Relaxed structures from a DFT study of interstitial H at the inversion domain boundary of the type IDB* on (10-10) in ZnO (P63mc)

They can include metastable forms and reference structures, such as a clean host or a free molecule. Learned potentials proposed many of the starting structures, and made any amorphous part.

A guest at one site (HO144Zn144, charge +1), relaxed in r2SCAN:
289
Lattice="9.7068 0 0 0 10.4233 0 0 0 33.7427" pbc="T T T"
O 3.287 3.224 0.819
Zn 0.015 5.189 0.847
Zn 3.265 5.205 0.833
O 0.008 3.205 0.868
O 6.5 3.204 0.883
Zn 6.487 5.183 0.857
O 3.257 8.425 0.862
O 6.485 8.416 0.872
O 9.703 8.417 0.865
Zn 3.259 10.393 0.851
Zn 6.476 10.392 0.857
Zn 9.703 10.388 0.851
Zn 1.671 2.533 1.605
O 1.624 0.591 1.808
O 4.862 0.602 1.814
O 8.097 0.588 1.818
Zn 4.873 2.575 1.773
Zn 8.109 2.558 1.795
O 1.64 5.843 1.761
O 4.87 5.814 1.805
O 8.109 5.781 1.817
Zn 1.629 7.825 1.766
Zn 4.867 7.793 1.793
Zn 8.096 7.759 1.781
O 1.735 3.318 3.511
Zn 1.679 5.389 3.639
Zn 8.04 10.312 3.641
H 0.805 3.204 3.745
O 4.809 3.213 3.653
O 8.104 3.177 3.703
Zn 4.866 5.199 3.663
Zn 8.109 5.183 3.682
O 1.618 8.403 3.669
O 4.865 8.424 3.672
O 8.084 8.359 3.669
Zn 1.607 10.385 3.669
Zn 4.849 10.397 3.675
O 9.669 0.486 4.647
O 3.214 0.6 4.61
O 6.477 0.61 4.61
Zn 3.253 2.55 4.638
Zn 6.388 2.583 4.59
O 0.031 5.787 4.606
O 3.275 5.84 4.628
O 6.487 5.784 4.612
Zn 3.253 7.825 4.613
Zn 6.462 7.761 4.612
Zn 9.705 7.782 4.608
Zn 9.174 2.266 4.996
O 3.205 3.219 6.464
O 6.453 3.209 6.462
O 9.659 3.218 6.547
Zn 3.236 5.207 6.506
Zn 6.457 5.199 6.502
Zn 9.704 5.214 6.5
O 3.23 8.432 6.481
O 6.47 8.428 6.469
O 9.701 8.367 6.489
Zn 3.227 10.408 6.51
Zn 6.469 10.41 6.504
Zn -0.001 10.317 6.588
O 1.609 0.592 7.41
O 4.848 0.6 7.395
O 8.088 0.625 7.398
Zn 1.609 2.618 7.422
Zn 4.828 2.626 7.403
O 1.615 5.777 7.413
O 4.85 5.803 7.408
O 8.079 5.772 7.414
Zn 1.63 7.804 7.409
Zn 4.853 7.837 7.402
Zn 8.065 7.799 7.407
Zn 8.006 2.671 7.514
Zn 1.616 0.635 9.401
Zn 4.849 0.635 9.383
Zn 8.083 0.623 9.398
O 1.609 2.662 9.37
O 4.844 2.666 9.353
O 8.069 2.654 9.426
Zn 1.612 5.84 9.399
Zn 8.081 5.842 9.402
Zn 4.846 5.853 9.392
O 1.615 7.867 9.361
O 4.848 7.878 9.356
O 8.081 7.869 9.358
O 3.235 0.032 10.285
O 6.462 0.029 10.283
O 9.702 0.024 10.283
Zn 0.001 3.266 10.311
Zn 3.23 3.265 10.294
Zn 6.437 3.271 10.322
O 3.233 5.242 10.289
O 6.46 5.246 10.292
O 9.7 5.241 10.292
Zn 3.231 8.475 10.287
Zn 6.464 8.472 10.288
Zn 9.703 8.466 10.285
O 3.232 7.85 12.148
O 9.702 7.849 12.148
O 6.466 7.851 12.15
Zn 3.233 0.662 12.173
Zn 6.465 0.659 12.173
Zn 9.702 0.659 12.173
O 3.231 2.637 12.152
O 6.458 2.633 12.17
O 9.703 2.632 12.164
Zn 3.231 5.876 12.175
Zn 6.465 5.878 12.179
Zn 9.702 5.876 12.179
O 1.615 0.027 13.081
O 4.848 0.027 13.084
O 8.084 0.028 13.081
Zn 1.616 3.262 13.101
Zn 4.841 3.264 13.107
Zn 8.083 3.26 13.1
O 1.614 5.239 13.084
O 4.847 5.241 13.087
O 8.083 5.238 13.084
Zn 1.614 8.473 13.092
Zn 4.848 8.473 13.095
Zn 8.085 8.473 13.093
O 1.616 7.843 14.949
O 8.087 7.843 14.95
Zn 1.616 0.653 14.962
Zn 4.851 0.653 14.964
Zn 8.086 0.654 14.962
O 1.616 2.631 14.956
O 4.849 2.63 14.96
O 8.086 2.631 14.956
Zn 1.615 5.867 14.964
Zn 4.85 5.867 14.966
Zn 8.086 5.866 14.964
O 4.851 7.844 14.951
O 3.232 0.024 15.883
O 6.469 0.024 15.883
O 9.704 0.025 15.881
Zn 3.231 3.26 15.898
Zn 6.468 3.259 15.895
Zn 9.704 3.259 15.894
O 3.232 5.237 15.885
O 6.468 5.236 15.884
O 9.704 5.236 15.883
Zn 3.233 8.471 15.891
Zn 6.469 8.471 15.891
Zn 9.705 8.471 15.89
Zn 0 0.654 17.756
Zn 3.235 0.654 17.757
Zn 6.471 0.654 17.757
O 0 2.631 17.753
O 3.235 2.631 17.756
O 6.471 2.631 17.755
Zn 0 5.866 17.757
Zn 3.235 5.867 17.758
Zn 6.471 5.866 17.758
O 0 7.844 17.751
O 3.236 7.844 17.752
O 6.471 7.844 17.751
O 1.617 0.027 18.683
O 4.853 0.027 18.683
O 8.089 0.027 18.682
Zn 1.617 3.262 18.688
Zn 4.854 3.262 18.688
Zn 8.089 3.262 18.687
O 1.617 5.239 18.683
O 4.853 5.239 18.683
O 8.089 5.239 18.683
Zn 1.618 8.474 18.685
Zn 4.854 8.474 18.685
Zn 8.089 8.474 18.685
Zn 1.62 0.66 20.552
Zn 4.856 0.66 20.552
Zn 8.091 0.66 20.552
O 1.62 2.638 20.553
O 4.856 2.638 20.553
O 8.092 2.638 20.553
Zn 1.62 5.872 20.552
Zn 4.856 5.872 20.552
Zn 8.091 5.872 20.552
O 1.62 7.85 20.551
O 4.856 7.85 20.552
O 8.092 7.85 20.551
O 0.002 0.036 21.481
O 3.238 0.036 21.481
O 6.474 0.036 21.481
Zn 0.003 3.274 21.474
Zn 3.238 3.274 21.475
Zn 6.474 3.274 21.474
O 0.002 5.248 21.481
O 3.238 5.248 21.481
O 6.474 5.248 21.48
Zn 0.003 8.486 21.474
Zn 3.238 8.486 21.474
Zn 6.474 8.486 21.474
O 0.006 2.644 23.347
O 3.24 2.644 23.348
O 6.476 2.644 23.347
O 0.005 7.856 23.347
O 3.24 7.856 23.348
O 6.476 7.857 23.347
Zn 0.005 0.665 23.353
Zn 3.24 0.665 23.354
Zn 6.476 0.665 23.353
Zn 0.005 5.877 23.352
Zn 3.24 5.877 23.353
Zn 6.476 5.877 23.352
Zn 4.858 3.249 24.25
Zn 8.095 3.249 24.248
O 1.623 0.065 24.268
O 4.858 0.065 24.267
O 8.094 0.065 24.267
Zn 1.623 3.249 24.251
O 1.623 5.276 24.266
O 4.858 5.276 24.265
O 8.094 5.276 24.264
Zn 1.623 8.461 24.252
Zn 4.858 8.461 24.251
Zn 8.094 8.461 24.251
Zn 1.626 0.034 26.229
Zn 4.861 0.034 26.228
Zn 8.098 0.033 26.228
O 1.627 3.217 26.225
O 4.861 3.217 26.224
O 8.1 3.217 26.222
Zn 1.626 5.246 26.227
Zn 4.861 5.246 26.226
Zn 8.098 5.246 26.225
O 1.626 8.429 26.226
O 4.861 8.429 26.225
O 8.098 8.428 26.225
O 0.008 0.632 27.149
O 3.244 0.633 27.149
O 6.48 0.632 27.147
Zn 0.008 2.612 27.122
Zn 3.244 2.612 27.123
Zn 6.481 2.611 27.116
O 0.008 5.844 27.145
O 3.244 5.844 27.146
O 6.48 5.845 27.142
Zn 0.008 7.824 27.124
Zn 3.244 7.824 27.124
Zn 6.48 7.824 27.122
O 0.01 3.23 29.011
O 3.247 3.229 29.013
O 6.486 3.231 29.003
Zn 0.01 5.204 29.003
Zn 3.247 5.204 29.003
Zn 6.484 5.204 28.998
O 0.01 8.441 29.013
O 3.245 8.442 29.014
O 6.482 8.442 29.01
Zn 0.009 10.415 29.007
Zn 3.245 10.415 29.006
Zn 6.482 10.415 29.004
O 1.627 0.622 29.946
O 4.864 0.622 29.944
O 8.099 0.621 29.947
Zn 1.627 2.599 29.92
Zn 4.872 2.599 29.913
Zn 8.098 2.599 29.922
O 1.628 5.834 29.939
O 4.867 5.835 29.937
O 8.099 5.834 29.941
Zn 1.628 7.812 29.926
Zn 4.865 7.813 29.924
Zn 8.098 7.812 29.926
O 1.628 3.221 31.809
O 4.887 3.225 31.796
O 8.097 3.223 31.807
Zn 1.631 5.2 31.791
Zn 4.875 5.202 31.788
Zn 8.098 5.2 31.792
O 1.627 8.433 31.813
O 4.869 8.434 31.809
O 8.098 8.432 31.811
Zn 1.627 10.409 31.798
Zn 4.868 10.409 31.796
Zn 8.098 10.408 31.798
O 3.247 0.613 32.746
Zn 0.003 2.589 32.707
Zn 3.267 2.588 32.677
Zn 6.489 2.588 32.733
O 0.012 5.819 32.74
O 3.253 5.827 32.726
Zn 0.009 7.796 32.72
Zn 3.25 7.803 32.718
Zn 6.482 7.8 32.728
O 0.01 0.614 32.75
O 6.482 0.611 32.753
O 6.486 5.821 32.751

A guest at one site (HO144Zn144, charge +1), relaxed in r2SCAN:
289
Lattice="9.7068 0 0 0 10.4233 0 0 0 33.7427" pbc="T T T"
Zn 0.001 5.162 0.833
Zn 3.254 5.171 0.831
Zn 6.455 5.171 0.831
Zn 0.001 10.397 0.849
Zn 3.246 10.396 0.844
Zn 6.462 10.396 0.844
O 0.001 3.188 0.876
O 3.235 3.196 0.87
O 6.474 3.196 0.87
O 0.001 8.422 0.86
O 3.242 8.419 0.867
O 6.466 8.419 0.867
O 1.62 0.581 1.818
O 4.854 0.593 1.809
O 8.089 0.581 1.818
Zn 1.62 2.561 1.786
Zn 4.854 2.57 1.788
Zn 8.089 2.561 1.786
O 1.622 5.809 1.76
O 4.854 5.799 1.811
O 8.086 5.808 1.76
Zn 1.62 7.783 1.752
Zn 4.854 7.78 1.791
Zn 8.089 7.783 1.752
Zn 1.725 5.269 3.606
Zn 7.983 5.269 3.606
Zn 1.716 10.278 3.616
Zn 7.992 10.278 3.616
O 1.648 3.239 3.653
O 4.854 3.179 3.673
O 8.061 3.239 3.653
Zn 4.854 5.154 3.666
O 1.613 8.321 3.673
O 8.096 8.32 3.673
O 4.854 8.422 3.666
Zn 4.854 10.4 3.671
O 0 0.338 4.622
O 3.224 0.58 4.611
O 6.484 0.58 4.611
H -0.001 1.303 4.626
Zn 3.237 2.557 4.603
Zn 6.472 2.557 4.603
Zn 0.001 3.401 4.603
O 0.001 5.65 4.616
O 3.267 5.809 4.634
O 6.441 5.809 4.634
Zn 0.001 7.69 4.607
Zn 3.266 7.781 4.62
Zn 6.443 7.781 4.62
O 0.001 3.247 6.508
O 3.232 3.2 6.463
O 6.477 3.2 6.463
Zn 3.251 5.178 6.513
Zn 6.458 5.178 6.513
O 0.001 8.335 6.471
O 3.242 8.43 6.474
O 6.466 8.43 6.474
Zn 3.242 10.409 6.508
Zn 6.466 10.409 6.508
Zn 0.001 5.271 6.637
Zn 0.001 10.291 6.636
O 1.614 0.578 7.408
O 4.854 0.596 7.404
O 8.094 0.578 7.408
Zn 1.627 2.609 7.401
Zn 4.854 2.623 7.397
Zn 8.082 2.609 7.401
O 1.654 5.802 7.437
O 4.854 5.8 7.418
O 8.055 5.802 7.437
Zn 1.651 7.827 7.419
Zn 4.854 7.829 7.41
Zn 8.057 7.827 7.419
Zn 1.625 0.647 9.404
Zn 4.854 0.647 9.389
Zn 8.084 0.647 9.404
O 1.619 2.668 9.352
O 4.854 2.673 9.351
O 8.089 2.668 9.352
Zn 1.629 5.865 9.426
Zn 4.854 5.852 9.399
Zn 8.079 5.865 9.426
O 1.62 7.889 9.367
O 4.854 7.88 9.362
O 8.088 7.889 9.367
O 0.001 0.042 10.283
O 3.241 0.041 10.288
O 6.467 0.041 10.288
Zn 0.001 3.271 10.281
Zn 3.238 3.27 10.285
Zn 6.47 3.27 10.285
O 3.243 5.248 10.301
O 6.466 5.248 10.301
O 0.001 5.252 10.289
Zn 0.001 8.487 10.294
Zn 3.242 8.486 10.294
Zn 6.466 8.486 10.294
O 0.001 2.648 12.143
O 3.236 2.645 12.146
O 6.472 2.645 12.146
Zn 0.001 0.674 12.173
Zn 3.238 0.672 12.176
Zn 6.47 0.672 12.176
Zn 0.001 5.883 12.18
Zn 3.239 5.884 12.185
Zn 6.469 5.884 12.185
O 0.001 7.857 12.151
O 3.237 7.858 12.153
O 6.471 7.858 12.153
O 1.618 0.037 13.08
O 4.854 0.036 13.085
O 8.09 0.037 13.08
Zn 1.618 3.269 13.09
Zn 4.854 3.268 13.093
Zn 8.09 3.269 13.091
O 1.618 5.247 13.085
O 4.854 5.246 13.092
O 8.09 5.247 13.085
Zn 1.618 8.482 13.095
Zn 4.854 8.482 13.098
Zn 8.09 8.482 13.095
O 1.618 2.638 14.947
O 4.854 2.638 14.949
O 8.09 2.638 14.947
Zn 1.618 0.662 14.962
Zn 4.854 0.662 14.965
Zn 8.09 0.662 14.962
Zn 1.618 5.873 14.965
Zn 4.854 5.873 14.97
Zn 8.09 5.873 14.965
O 4.854 7.85 14.953
O 1.618 7.85 14.951
O 8.09 7.85 14.951
O 0.001 0.031 15.881
O 3.235 0.031 15.882
O 6.473 0.031 15.882
Zn 0.001 3.265 15.889
Zn 3.236 3.265 15.89
Zn 6.472 3.265 15.89
O 0.001 5.242 15.883
O 3.235 5.242 15.885
O 6.473 5.242 15.885
Zn 0.001 8.477 15.892
Zn 3.236 8.477 15.893
Zn 6.473 8.477 15.893
O 0.001 2.637 17.749
O 3.236 2.637 17.75
O 6.472 2.637 17.75
Zn 0.001 0.659 17.756
Zn 3.236 0.659 17.756
Zn 6.472 0.659 17.756
Zn 0.001 5.871 17.758
Zn 3.236 5.871 17.759
Zn 6.472 5.871 17.759
O 0.001 7.848 17.751
O 3.236 7.848 17.752
O 6.472 7.848 17.752
O 1.618 0.032 18.681
O 4.854 0.032 18.681
O 8.09 0.032 18.681
Zn 1.618 3.266 18.684
Zn 4.854 3.266 18.684
Zn 8.09 3.266 18.684
O 1.618 5.243 18.683
O 4.854 5.243 18.682
O 8.09 5.243 18.683
Zn 1.618 8.478 18.686
Zn 4.854 8.478 18.686
Zn 8.09 8.478 18.686
O 1.618 2.641 20.55
O 4.854 2.641 20.55
O 8.09 2.641 20.55
Zn 1.618 0.663 20.552
Zn 4.854 0.663 20.552
Zn 8.09 0.663 20.552
Zn 1.618 5.874 20.552
Zn 4.854 5.874 20.552
Zn 8.09 5.874 20.552
O 1.618 7.852 20.551
O 4.854 7.852 20.551
O 8.09 7.852 20.551
O 0.001 0.038 21.48
O 3.236 0.038 21.48
O 6.472 0.038 21.48
Zn 0.001 3.276 21.473
Zn 3.236 3.276 21.473
Zn 6.472 3.276 21.473
O 0.001 5.249 21.48
O 3.236 5.249 21.48
O 6.472 5.249 21.48
Zn 0.001 8.487 21.474
Zn 3.236 8.487 21.474
Zn 6.472 8.487 21.474
O 0.001 2.644 23.346
O 3.236 2.644 23.346
O 6.472 2.644 23.346
O 0.001 7.856 23.346
O 3.236 7.856 23.346
O 6.472 7.856 23.346
Zn 0.001 0.665 23.353
Zn 3.236 0.665 23.353
Zn 6.472 0.665 23.353
Zn 0.001 5.877 23.353
Zn 3.236 5.877 23.353
Zn 6.472 5.877 23.353
O 1.618 0.064 24.266
O 4.854 0.064 24.266
O 8.09 0.064 24.266
Zn 1.618 3.248 24.25
Zn 4.854 3.248 24.25
Zn 8.09 3.248 24.25
O 1.618 5.275 24.265
O 4.854 5.275 24.265
O 8.09 5.275 24.265
Zn 1.618 8.46 24.251
Zn 4.854 8.46 24.25
Zn 8.09 8.46 24.251
Zn 1.618 0.032 26.227
Zn 4.854 0.033 26.227
Zn 8.09 0.032 26.227
O 1.618 3.215 26.224
O 4.854 3.215 26.224
O 8.09 3.215 26.224
Zn 1.618 5.244 26.226
Zn 4.854 5.244 26.226
Zn 8.09 5.244 26.226
O 1.618 8.427 26.224
O 4.854 8.427 26.224
O 8.09 8.427 26.224
O 0.001 0.631 27.147
O 3.236 0.631 27.146
O 6.472 0.631 27.146
Zn 0.001 2.61 27.123
Zn 3.236 2.61 27.122
Zn 6.472 2.61 27.122
O 0.001 5.842 27.145
O 3.236 5.843 27.143
O 6.472 5.843 27.143
Zn 0.001 7.822 27.123
Zn 3.236 7.822 27.122
Zn 6.472 7.822 27.122
O 0.001 3.226 29.013
O 3.236 3.226 29.012
O 6.473 3.226 29.012
Zn 0.001 5.2 29.002
Zn 3.235 5.2 28.999
Zn 6.473 5.2 28.999
O 0.001 8.438 29.012
O 3.236 8.439 29.01
O 6.472 8.439 29.01
Zn 0.001 10.412 29.004
Zn 3.236 10.413 29.003
Zn 6.473 10.413 29.003
O 1.618 0.618 29.944
O 4.854 0.619 29.941
O 8.09 0.618 29.944
Zn 1.618 2.596 29.926
Zn 4.854 2.596 29.924
Zn 8.09 2.596 29.926
O 1.619 5.83 29.939
O 4.854 5.831 29.934
O 8.089 5.83 29.939
Zn 1.619 7.808 29.924
Zn 4.854 7.809 29.922
Zn 8.089 7.808 29.924
O 1.618 3.217 31.813
O 4.854 3.216 31.811
O 8.09 3.217 31.813
Zn 1.62 5.194 31.789
Zn 4.854 5.193 31.781
Zn 8.088 5.194 31.789
O 1.62 8.428 31.811
O 4.854 8.43 31.807
O 8.088 8.428 31.811
Zn 1.618 10.404 31.794
Zn 4.854 10.406 31.791
Zn 8.091 10.404 31.794
O 0.001 0.607 32.747
O 3.236 0.607 32.742
O 6.473 0.607 32.742
Zn 0.001 2.584 32.722
Zn 3.237 2.584 32.722
Zn 6.472 2.584 32.722
O 0.001 5.816 32.736
O 3.24 5.819 32.734
O 6.468 5.819 32.734
Zn 0.001 7.793 32.715
Zn 3.24 7.797 32.721
Zn 6.469 7.797 32.721

A guest at one site (HO144Zn144, charge +1), relaxed in r2SCAN:
289
Lattice="9.7068 0 0 0 10.4233 0 0 0 33.7427" pbc="T T T"
Zn 3.315 10.383 0.744
Zn 9.698 5.147 0.846
Zn 0.005 10.37 0.833
O 0.003 3.172 0.867
O 3.245 3.171 0.864
O 6.474 3.188 0.869
Zn 3.26 5.147 0.85
Zn 6.475 5.169 0.858
O 0.011 8.397 0.868
O 3.24 8.409 0.877
O 6.48 8.409 0.879
Zn 6.494 10.384 0.854
O 1.663 0.583 1.724
Zn 1.616 7.685 1.724
O 4.864 0.569 1.814
O 8.119 0.585 1.815
Zn 1.622 2.575 1.791
Zn 4.863 2.556 1.79
Zn 8.09 2.57 1.792
O 1.624 5.737 1.796
O 4.858 5.792 1.812
O 8.096 5.798 1.8
Zn 4.865 7.767 1.797
Zn 8.098 7.77 1.788
Zn 2.154 10.099 3.293
O 1.658 8.311 3.642
Zn 8.071 10.36 3.645
O 1.59 3.165 3.677
O 4.842 3.165 3.67
O 8.056 3.221 3.659
Zn 4.864 5.146 3.669
Zn 1.621 5.163 3.674
Zn 8.076 5.209 3.669
O 4.851 8.416 3.674
O 8.112 8.406 3.675
Zn 4.941 10.392 3.689
H 0.803 0.55 4.57
O 3.229 0.567 4.589
O 6.516 0.6 4.632
Zn 3.221 2.568 4.6
Zn 6.462 2.582 4.618
Zn 9.653 2.761 4.643
O 3.243 5.748 4.615
O 0.004 5.793 4.615
O 6.462 5.809 4.611
Zn 3.285 7.697 4.637
Zn 0.014 7.771 4.612
Zn 6.478 7.778 4.605
O 9.581 0.702 4.786
O 3.217 3.189 6.463
O 6.457 3.219 6.475
O 9.684 3.246 6.52
Zn 3.231 5.17 6.516
Zn 6.457 5.2 6.502
Zn 9.698 5.23 6.529
O 3.229 8.416 6.459
O 6.463 8.43 6.462
O 9.701 8.421 6.472
Zn 3.216 10.39 6.507
Zn 6.449 10.406 6.525
Zn 9.649 10.362 6.718
O 1.611 0.594 7.412
O 4.824 0.592 7.397
Zn 1.604 2.632 7.413
Zn 4.839 2.623 7.4
Zn 8.06 2.647 7.434
O 1.622 5.803 7.411
O 4.841 5.803 7.404
O 8.069 5.807 7.412
Zn 1.623 7.823 7.402
Zn 4.85 7.832 7.4
Zn 8.066 7.823 7.401
O 8.029 0.612 7.464
Zn 4.839 0.646 9.386
Zn 1.616 0.658 9.412
Zn 8.059 0.673 9.449
O 1.608 2.676 9.364
O 4.843 2.672 9.353
O 8.075 2.69 9.383
Zn 1.612 5.862 9.397
Zn 4.843 5.86 9.388
Zn 8.076 5.861 9.398
O 1.608 7.891 9.354
O 4.844 7.888 9.351
O 8.079 7.89 9.354
O 3.228 0.042 10.291
O 6.441 0.041 10.303
O 9.697 0.047 10.286
Zn 3.23 3.278 10.288
Zn 6.448 3.285 10.297
Zn 9.702 3.286 10.295
O 3.228 5.256 10.287
O 6.457 5.261 10.289
O 9.698 5.263 10.287
Zn 3.228 8.486 10.284
Zn 6.46 8.486 10.285
Zn 9.696 8.489 10.283
O 3.228 2.651 12.148
O 3.228 7.862 12.145
O 6.462 7.863 12.147
O 9.699 7.866 12.145
Zn 3.229 0.677 12.176
Zn 6.454 0.678 12.186
Zn 9.7 0.677 12.177
O 6.459 2.651 12.154
O 9.7 2.651 12.152
Zn 3.228 5.888 12.173
Zn 6.462 5.89 12.176
Zn 9.699 5.892 12.174
O 1.61 0.041 13.083
O 4.84 0.039 13.092
O 8.08 0.042 13.082
Zn 1.611 3.276 13.094
Zn 4.842 3.276 13.098
Zn 8.08 3.276 13.092
O 1.61 5.253 13.081
O 4.844 5.253 13.084
O 8.081 5.253 13.081
Zn 1.611 8.486 13.09
Zn 4.844 8.485 13.092
Zn 8.08 8.488 13.09
O 1.612 2.643 14.95
O 8.083 2.643 14.949
O 1.612 7.855 14.947
O 4.847 7.854 14.949
O 8.083 7.855 14.947
Zn 1.612 0.666 14.962
Zn 4.845 0.666 14.968
Zn 8.083 0.666 14.962
O 4.846 2.643 14.953
Zn 1.612 5.878 14.961
Zn 4.847 5.878 14.963
Zn 8.083 5.878 14.961
O 3.227 0.035 15.885
O 6.466 0.035 15.882
O 9.7 0.035 15.881
Zn 3.228 3.27 15.892
Zn 6.466 3.27 15.89
Zn 9.701 3.27 15.889
O 3.229 5.247 15.882
O 6.466 5.247 15.881
O 9.701 5.247 15.88
Zn 3.229 8.481 15.889
Zn 6.466 8.481 15.888
Zn 9.701 8.481 15.887
O 9.703 2.64 17.749
O 3.232 7.852 17.75
O 6.468 7.852 17.749
O 9.703 7.852 17.748
Zn 3.231 0.663 17.757
Zn 6.468 0.663 17.756
Zn 9.703 0.663 17.754
O 3.232 2.64 17.751
O 6.468 2.64 17.75
Zn 3.232 5.875 17.756
Zn 6.468 5.875 17.755
Zn 9.703 5.874 17.754
O 1.613 0.034 18.681
O 4.85 0.035 18.681
O 8.086 0.035 18.68
Zn 1.614 3.27 18.684
Zn 4.85 3.27 18.684
Zn 8.086 3.27 18.683
O 1.614 5.247 18.681
O 4.85 5.247 18.681
O 8.086 5.247 18.681
Zn 1.614 8.481 18.683
Zn 4.85 8.481 18.683
Zn 8.086 8.481 18.683
Zn 1.617 0.665 20.55
Zn 4.852 0.665 20.55
Zn 8.088 0.665 20.549
O 1.617 2.643 20.55
O 4.852 2.643 20.55
O 8.088 2.643 20.549
Zn 8.088 5.877 20.55
O 1.617 7.855 20.549
O 4.852 7.855 20.549
O 8.088 7.855 20.549
Zn 1.617 5.877 20.55
Zn 4.852 5.877 20.55
O 3.234 0.04 21.479
O 6.47 0.04 21.478
O 9.706 0.04 21.478
Zn -0.001 3.278 21.472
Zn 3.235 3.278 21.472
Zn 6.47 3.278 21.471
O 3.234 5.252 21.48
O 6.47 5.252 21.479
O 9.706 5.252 21.479
Zn -0.001 8.489 21.471
Zn 3.235 8.489 21.471
Zn 6.47 8.489 21.471
Zn 0.002 0.667 23.35
Zn 6.473 0.666 23.349
O 0.002 2.646 23.345
O 3.237 2.646 23.345
O 6.473 2.646 23.345
O 0.002 7.857 23.345
O 3.237 7.857 23.345
O 6.473 7.857 23.344
Zn 3.237 0.666 23.35
Zn 0.002 5.878 23.351
Zn 3.237 5.878 23.352
Zn 6.472 5.878 23.351
Zn 1.619 3.25 24.249
Zn 4.855 3.25 24.248
Zn 8.091 3.25 24.247
Zn 1.619 8.46 24.249
Zn 4.855 8.46 24.248
Zn 8.091 8.459 24.247
O 1.619 0.064 24.264
O 4.855 0.064 24.262
O 8.091 0.063 24.261
O 1.619 5.277 24.267
O 4.855 5.277 24.266
O 8.09 5.278 24.266
Zn 1.623 0.032 26.224
Zn 4.859 0.032 26.222
Zn 8.096 0.031 26.219
O 1.623 3.215 26.223
O 4.858 3.215 26.222
O 8.095 3.215 26.221
Zn 1.623 5.243 26.227
Zn 4.858 5.243 26.226
Zn 8.095 5.243 26.226
O 1.623 8.426 26.224
O 4.859 8.426 26.223
O 8.095 8.425 26.222
O 0.004 0.629 27.142
O 3.241 0.629 27.141
O 6.479 0.63 27.137
Zn 0.005 2.609 27.12
Zn 3.241 2.609 27.119
Zn 6.477 2.61 27.118
O 0.005 5.84 27.148
O 3.24 5.841 27.148
O 6.476 5.84 27.146
Zn 0.005 7.819 27.121
Zn 3.241 7.82 27.121
Zn 6.477 7.819 27.119
O 0.006 3.222 29.01
O 3.243 3.222 29.01
O 6.481 3.223 29.008
Zn 0.006 5.196 29.004
Zn 3.242 5.196 29.004
Zn 6.479 5.196 29.002
O 0.007 8.432 29.014
O 3.244 8.434 29.014
O 6.479 8.432 29.011
Zn 0.005 10.406 28.996
Zn 3.244 10.408 28.996
Zn 6.486 10.406 28.988
O 1.624 0.613 29.93
O 4.869 0.615 29.923
O 8.096 0.612 29.94
Zn 1.624 2.591 29.92
Zn 4.863 2.593 29.919
Zn 8.096 2.591 29.923
O 1.625 5.824 29.945
O 4.861 5.824 29.943
O 8.095 5.823 29.946
Zn 1.626 7.8 29.923
Zn 4.862 7.801 29.923
Zn 8.095 7.8 29.925
O 1.622 3.209 31.807
O 4.867 3.211 31.805
O 8.096 3.206 31.81
Zn 1.624 5.185 31.796
Zn 4.866 5.188 31.794
Zn 8.094 5.183 31.796
O 1.628 8.415 31.815
O 4.865 8.418 31.815
O 8.094 8.419 31.813
Zn 1.621 10.391 31.773
Zn 4.889 10.393 31.762
Zn 8.097 10.396 31.788
O 0.011 0.591 32.735
O 3.259 0.607 32.681
O 6.484 0.596 32.75
Zn 0.007 2.57 32.718
Zn 3.245 2.587 32.709
Zn 6.479 2.577 32.724
O 0.006 5.805 32.747
O 3.245 5.804 32.749
Zn 0.004 7.78 32.716
Zn 3.248 7.778 32.72
Zn 6.481 7.784 32.734
O 6.479 5.808 32.751
